Relaxed structures: Ba0.5Pb0.5Hf0.75Ti0.25O3/LaScO3 on KNbO3(001)

Each layer is strained to the substrate's lattice, and an alloy is one ordered cell. In a superlattice, the layers' middles were held while the interfaces relaxed.

A superlattice of the two layers (Ba5Hf8La13O72Pb6Sc13Ti3), relaxed in r2SCAN:
120
Lattice="5.652 0 0 0 5.652 0 -0.0236 -0.0499 49.7184" pbc="T T T"
Hf 5.611 0.029 0.014
Sc 2.831 2.843 0.003
O 3.926 1.099 0.081
O 4.556 3.916 0.176
O 0.112 5.619 2.093
O 2.835 2.809 2.197
Pb 5.359 2.907 2.209
Ba 2.806 5.636 2.151
O 4.246 4.17 4.088
Hf 5.647 0.017 4.202
O 4.227 1.44 4.159
Ti 2.744 2.816 4.151
O 1.481 4.187 4.238
O 1.515 1.395 4.265
Ba 2.798 0.006 6.229
O 3.005 2.853 6.262
Pb 5.452 2.898 6.269
O 5.585 5.529 6.284
O 1.101 1.7 8.319
O 3.941 1.107 8.4
Hf 2.817 2.808 8.394
O 1.694 4.509 8.388
Hf 5.643 5.634 8.394
O 4.534 3.916 8.469
O 0.041 0.063 10.5
Pb 0.113 2.745 10.529
O 2.687 2.77 10.538
Ba 2.838 5.614 10.564
O 4.133 4.22 12.533
O 1.493 1.378 12.649
O 4.23 1.476 12.578
Ti 2.813 2.799 12.591
O 1.396 4.122 12.604
Hf 5.639 5.625 12.591
O 2.939 2.828 14.644
Ba 2.789 5.636 14.618
Pb 5.513 2.853 14.654
O 5.585 5.534 14.682
O 1.065 1.698 16.689
O 3.931 1.099 16.822
Hf 2.794 2.788 16.805
O 1.676 4.496 16.754
Hf 5.636 5.611 16.794
O 4.498 3.918 16.913
O 0.111 0.082 18.916
Pb 0.119 2.674 18.88
O 2.541 2.752 18.934
Ba 2.838 5.571 18.969
O 4.229 4.108 20.814
O 4.087 1.329 20.888
Hf 5.635 5.599 21.028
Ti 2.901 2.797 21.082
O 1.391 1.447 21.282
O 1.559 4.297 21.268
O 3.114 2.711 22.976
O 5.208 5.612 23.047
La 2.802 0.117 23.085
Pb 0.094 2.797 23.104
O 1.187 1.597 24.776
O 1.76 4.524 24.766
Sc 2.819 2.782 25.122
Sc 0.019 5.563 25.122
O 3.979 1.096 25.454
O 4.488 3.936 25.562
La 2.878 5.391 27.139
O 0.514 0.094 27.17
La 5.593 2.547 27.164
O 2.292 2.925 27.162
O 3.973 1.103 28.779
O 4.489 3.921 28.794
Sc 2.819 2.777 29.218
Sc 5.636 5.597 29.219
O 1.145 1.62 29.642
O 1.655 4.445 29.647
La 2.745 0.166 31.271
O 3.346 2.618 31.273
La 0.043 2.992 31.268
O 5.095 5.447 31.272
O 1.135 1.622 32.902
O 1.644 4.448 32.902
Sc 2.802 2.776 33.328
Sc 5.628 5.602 33.328
O 3.961 1.104 33.754
O 4.47 3.93 33.754
O 0.514 0.104 35.377
La 5.569 2.558 35.377
O 2.265 2.93 35.377
La 2.862 5.384 35.377
O 3.961 1.104 37
O 4.47 3.93 37
Sc 2.802 2.776 37.426
Sc 5.628 5.602 37.426
O 1.135 1.622 37.851
O 1.644 4.448 37.851
La 2.743 0.168 39.474
O 3.34 2.622 39.474
La 0.036 2.994 39.474
O 5.091 5.448 39.474
O 1.133 1.622 41.095
O 1.642 4.449 41.096
Sc 2.8 2.776 41.518
Sc 5.624 5.603 41.516
O 3.958 1.105 41.949
O 4.467 3.932 41.948
O 0.505 0.106 43.561
La 5.564 2.559 43.567
O 2.259 2.928 43.559
La 2.856 5.383 43.568
O 3.941 1.09 45.218
O 4.469 3.921 45.199
Sc 2.78 2.78 45.609
Sc -0.018 5.595 45.593
O 1.114 1.625 46.026
O 1.641 4.457 46.006
La 2.751 0.173 47.646
O 3.274 2.67 47.641
La -0.01 2.972 47.663
O 5.148 5.45 47.657
O 1.171 1.554 49.285
O 1.607 4.426 49.321
